Relaxed point defects in BeO (P63mc)

Each is one defect in a periodic cell, named by the atoms that it adds and removes. Nearby atoms may have rearranged, and its site needn't be the most stable one. Unless it was free, the lattice is the bulk crystal's, which may come from another functional.

One interstitial Na atom (Be52NaO52, charge +1), relaxed in r2SCAN:
105
Lattice="6.7265 6.9904 0 -2.6906 9.3205 0 4.0359 2.3301 8.7396" pbc="T T T"
O 1.357 3.887 1.643
O 4.049 3.899 1.64
O -0.003 6.204 1.642
O 2.683 6.223 1.642
O 5.353 6.206 1.611
O -1.322 8.524 1.614
O 1.327 8.549 1.641
O 3.952 8.592 1.602
O 6.732 8.575 1.614
O 0.083 10.925 1.603
O 2.691 10.875 1.635
O 5.387 10.857 1.64
O 4.038 13.109 1.603
Be 5.197 7.875 2.049
Be -1.158 10.206 2.058
Be 4.037 14.544 2.052
Be 2.715 3.149 2.18
Be 1.345 5.438 2.175
Be 4.016 5.438 2.173
Be 0.011 7.75 2.173
Be 2.644 7.768 2.179
Be 1.383 10.094 2.181
Be 4.02 10.133 2.181
Be 6.736 10.117 2.173
Be 2.668 12.398 2.181
Be 5.405 12.387 2.179
Na 6.726 6.99 2.877
O 2.703 3.119 3.827
O 1.346 5.436 3.824
O 4.023 5.436 3.83
O 0.008 7.756 3.829
O 2.674 7.772 3.824
O 1.358 10.098 3.828
O 4.029 10.108 3.826
O 6.732 10.11 3.829
O 2.685 12.416 3.828
O 5.385 12.411 3.823
O 5.305 7.814 3.864
O 8.152 7.811 3.863
O 4.034 14.668 3.864
Be 1.358 3.895 4.364
Be 4.038 3.88 4.368
Be 2.674 6.22 4.362
Be 5.296 6.171 4.448
Be 1.348 8.547 4.367
Be 3.996 8.568 4.385
Be 6.725 8.64 4.448
Be 0.041 10.898 4.387
Be 2.69 10.874 4.37
Be 5.376 10.876 4.365
Be 4.036 13.158 4.386
Be 6.729 13.187 4.361
Be 5.463 15.484 4.446
O 4.039 3.887 6.018
O 2.69 6.216 6.006
O 5.374 6.214 6.033
O 1.342 8.544 6.015
O 4.024 8.55 6.023
O 6.726 8.553 6.033
O 9.429 8.553 6.03
O 2.69 10.875 6.019
O 5.381 10.871 6.008
O 8.074 10.876 6.013
O 4.037 13.191 6.027
O 6.726 13.202 6.005
O 5.388 15.532 6.03
Be 2.692 3.115 6.548
Be 2.69 7.765 6.545
Be 1.35 10.095 6.549
Be 4.036 10.099 6.548
Be 2.691 12.424 6.549
Be 5.387 12.42 6.543
Be 8.073 12.434 6.536
Be 4.023 5.436 6.558
Be 5.368 7.776 6.561
Be 8.08 7.774 6.554
Be 6.723 10.113 6.556
Be 4.036 14.749 6.552
Be 6.735 14.745 6.553
O 4.038 5.442 8.193
O 6.731 5.445 8.189
O 2.695 7.758 8.189
O 5.38 7.769 8.2
O 8.066 7.769 8.19
O 4.038 10.093 8.191
O 6.716 10.1 8.191
O 9.41 10.106 8.205
O 2.698 12.43 8.206
O 5.39 12.423 8.187
O 8.071 12.436 8.182
O 6.721 14.751 8.189
O 8.071 17.077 8.205
Be 4.039 3.898 8.702
Be 5.384 6.218 8.727
Be 4.035 8.54 8.726
Be 6.721 8.547 8.727
Be 9.405 8.54 8.698
Be 2.702 10.865 8.701
Be 5.373 10.874 8.724
Be 8.042 10.894 8.683
Be 4.066 13.22 8.683
Be 6.727 13.202 8.72
Be 9.419 13.2 8.723
Be 5.384 15.541 8.723
Be 8.073 15.499 8.684

One interstitial Na atom (Be52NaO52, charge -1), loosely relaxed in r2SCAN:
105
Lattice="6.7265 6.9904 0 -2.6906 9.3205 0 4.0359 2.3301 8.7396" pbc="T T T"
Be 1.349 8.561 0.047
Be 2.689 10.912 0.001
Be 4.033 13.264 0.048
O -0.919 8.847 1.396
O 4.996 6.425 1.477
O 1.341 3.894 1.628
O 4.041 3.952 1.639
O 0.019 6.177 1.582
O 2.594 6.237 1.629
O 6.726 8.541 1.618
O 1.479 8.616 1.618
O 4.005 8.659 1.615
O 2.702 10.931 1.642
O 5.397 10.854 1.625
O 0.095 11.019 1.62
O 4.037 13.134 1.708
Be 5.451 12.369 2.026
Be 3.951 5.504 2.144
Be 5.239 7.86 2.102
Be -1.164 10.206 2.082
Be 2.712 3.178 2.167
Be 1.316 5.462 2.16
Be 2.664 7.805 2.162
Be 1.38 10.09 2.152
Be 4.01 10.149 2.169
Be 6.739 10.083 2.154
Be 2.662 12.449 2.19
Be -0.378 7.683 2.348
Na 4.046 15.615 2.311
Be 4.696 13.856 3.053
O 2.659 3.106 3.821
O 1.309 5.421 3.822
O 3.949 5.44 3.82
O 5.396 7.731 3.787
O 8.097 7.737 3.764
O 2.767 7.777 3.83
O 1.362 10.103 3.83
O 4.038 10.104 3.829
O 6.71 10.09 3.803
O 2.605 12.366 3.862
O 5.295 12.456 3.852
O 0.27 7.771 3.967
O 3.762 14.536 4.096
Be 5.541 15.421 4.236
Be 1.323 3.883 4.346
Be 2.649 6.233 4.35
Be 4.071 8.537 4.348
Be 6.743 8.508 4.319
Be 0.011 10.856 4.347
Be 3.978 3.892 4.354
Be 5.274 6.173 4.418
Be 1.471 8.582 4.403
Be 2.662 10.847 4.374
Be 5.369 10.871 4.356
Be 6.751 13.241 4.386
Be 3.825 13.07 4.602
O 4.017 3.906 5.996
O 2.667 6.235 6.012
O 5.335 6.236 6.047
O 6.725 8.538 5.965
O 9.419 8.549 6.001
O 4.05 8.55 5.993
O 2.685 10.882 6.028
O 5.392 10.878 5.991
O 8.057 10.886 5.99
O 6.715 13.207 6.035
O 5.393 15.516 5.97
O 1.39 8.585 6.069
O 4.017 13.156 6.127
Be 2.672 3.124 6.52
Be 8.064 7.747 6.497
Be 5.382 7.779 6.543
Be 4.052 10.1 6.531
Be 6.728 10.092 6.532
Be 8.057 12.441 6.543
Be 4.036 14.775 6.522
Be 6.741 14.783 6.541
Be 4.008 5.455 6.557
Be 2.7 7.789 6.569
Be 1.346 10.116 6.596
Be 2.647 12.433 6.583
Be 5.393 12.415 6.586
O 8.04 7.771 8.126
O 4.077 10.095 8.129
O 9.404 10.154 8.14
O 4.023 5.464 8.193
O 6.733 5.476 8.178
O 2.688 7.792 8.213
O 5.383 7.782 8.17
O 6.738 10.106 8.168
O 2.67 12.504 8.156
O 5.392 12.451 8.205
O 8.063 12.461 8.18
O 6.732 14.799 8.207
O 8.068 17.146 8.256
Be 4.023 3.903 8.707
Be 5.384 6.238 8.713
Be 4.057 8.578 8.709
Be 6.714 8.565 8.721
Be 9.334 8.601 8.7
Be 2.782 10.946 8.686
Be 8.051 10.91 8.71
Be 4.052 13.246 8.711
Be 9.409 13.218 8.71
Be 5.381 15.574 8.719

One interstitial Na atom (Be52NaO52, atomic moments summing to 0.7 μB), loosely relaxed in r2SCAN:
105
Lattice="6.7265 6.9904 0 -2.6906 9.3205 0 4.0359 2.3301 8.7396" pbc="T T T"
Be 1.338 8.546 0.025
Be 2.685 10.902 0.006
Be 4.034 13.259 0.029
O -0.964 8.821 1.422
O 4.988 6.429 1.472
O 1.341 3.882 1.635
O 4.046 3.944 1.646
O 0.037 6.159 1.557
O 2.597 6.224 1.636
O 6.721 8.531 1.621
O 3.965 8.647 1.622
O 5.394 10.823 1.606
O 0.079 10.998 1.635
O 1.388 8.548 1.657
O 2.684 10.912 1.652
O 4.054 13.118 1.693
Be 5.478 12.319 1.956
Be 3.962 5.498 2.142
Be 5.224 7.86 2.101
Be -1.192 10.204 2.096
Be 2.715 3.171 2.172
Be 1.329 5.438 2.159
Be -0.107 7.755 2.19
Be 2.658 7.78 2.169
Be 1.359 10.093 2.164
Be 4 10.139 2.17
Be 6.741 10.069 2.153
Be 2.662 12.442 2.189
Na 4.028 15.596 2.291
Be 4.754 13.782 2.963
O 2.67 3.12 3.826
O 1.319 5.441 3.824
O 4.016 5.446 3.824
O 5.383 7.739 3.787
O 8.074 7.741 3.792
O 2.708 7.773 3.833
O 1.344 10.103 3.83
O 4.033 10.111 3.824
O 6.711 10.102 3.802
O 5.332 12.483 3.821
O 0.078 7.789 3.924
O 2.655 12.414 3.868
O 4.013 14.626 4.08
Be 6.723 8.537 4.327
Be 5.371 10.872 4.348
Be 1.327 3.893 4.352
Be 3.997 3.898 4.36
Be 2.675 6.226 4.357
Be 5.333 6.19 4.412
Be 4.039 8.54 4.351
Be 1.385 8.566 4.39
Be 0.003 10.878 4.356
Be 2.664 10.858 4.374
Be 6.759 13.236 4.398
Be 5.447 15.527 4.432
Be 3.896 13.106 4.599
O 4.022 3.905 5.996
O 2.677 6.229 6.01
O 5.365 6.224 6.029
O 4.04 8.548 5.99
O 1.359 8.573 6.049
O 6.72 8.552 5.971
O 9.409 8.558 6.004
O 2.679 10.884 6.02
O 5.384 10.893 5.984
O 8.054 10.889 5.992
O 6.714 13.217 6.033
O 5.392 15.547 6.044
O 4.024 13.174 6.125
Be 2.673 3.133 6.524
Be 4.02 5.45 6.549
Be 5.383 7.779 6.533
Be 8.059 7.783 6.537
Be 4.043 10.103 6.522
Be 6.719 10.103 6.532
Be 8.059 12.44 6.541
Be 2.689 7.785 6.551
Be 1.336 10.119 6.584
Be 2.648 12.433 6.58
Be 5.394 12.418 6.594
Be 4.036 14.777 6.574
Be 6.74 14.78 6.577
O 8.031 7.778 8.147
O 4.065 10.093 8.13
O 9.397 10.158 8.146
O 4.029 5.46 8.184
O 6.732 5.467 8.2
O 2.684 7.784 8.201
O 5.383 7.769 8.159
O 6.721 10.108 8.177
O 5.386 12.436 8.219
O 2.674 12.494 8.161
O 8.055 12.456 8.177
O 6.732 14.79 8.222
O 8.062 17.138 8.247
Be 4.021 3.9 8.703
Be 5.381 6.231 8.719
Be 4.058 8.56 8.675
Be 6.706 8.559 8.725
Be 9.33 8.605 8.697
Be 2.76 10.938 8.683
Be 8.042 10.906 8.708
Be 4.045 13.238 8.725
Be 9.407 13.199 8.686
Be 5.381 15.574 8.73
